Relaxed structures: In2Se3-tet on HfNBr

In the stack, the two sheets are strained by up to about 3% to share a cell.

The stack (Br8Hf8In6N8Se9), relaxed in r2SCAN+rVV10:
39
Lattice="7.0965 0 0 -3.5483 6.1458 0 0 0 30.8427" pbc="T T F"
Br 1.774 1.024 6.96
Br 5.322 1.024 6.96
Br 0 4.097 6.96
Br 3.548 4.097 6.96
Hf 0 0 8.948
Hf 3.548 0 8.947
Hf 1.774 3.073 8.947
Hf 5.322 3.073 8.947
N 0 2.049 9.4
N 3.548 2.048 9.4
N -1.774 5.121 9.4
N 1.774 5.122 9.4
N 0 0 11.13
N 3.548 0.001 11.128
N 1.775 3.073 11.128
N 5.32 3.072 11.128
Hf 0 2.049 11.576
Hf 3.548 2.048 11.578
Hf -1.774 5.121 11.576
Hf 1.774 5.122 11.576
Br -0.004 4.095 13.55
Br 1.778 1.027 13.575
Br 5.323 1.022 13.577
Br 3.547 4.099 13.577
Se 0.309 0.169 17.119
Se 3.858 2.219 17.119
Se 0.313 4.269 17.141
In 5.043 0.172 18.333
In 1.496 2.215 18.334
In -2.058 4.267 18.334
Se 5.042 0.172 20.851
Se 1.492 2.218 20.853
Se -2.056 4.268 20.853
In 2.675 0.169 22.523
In -0.874 2.218 22.523
In 2.675 4.268 22.525
Se 0.311 0.171 23.813
Se 3.858 2.218 23.812
Se 0.308 4.267 23.812
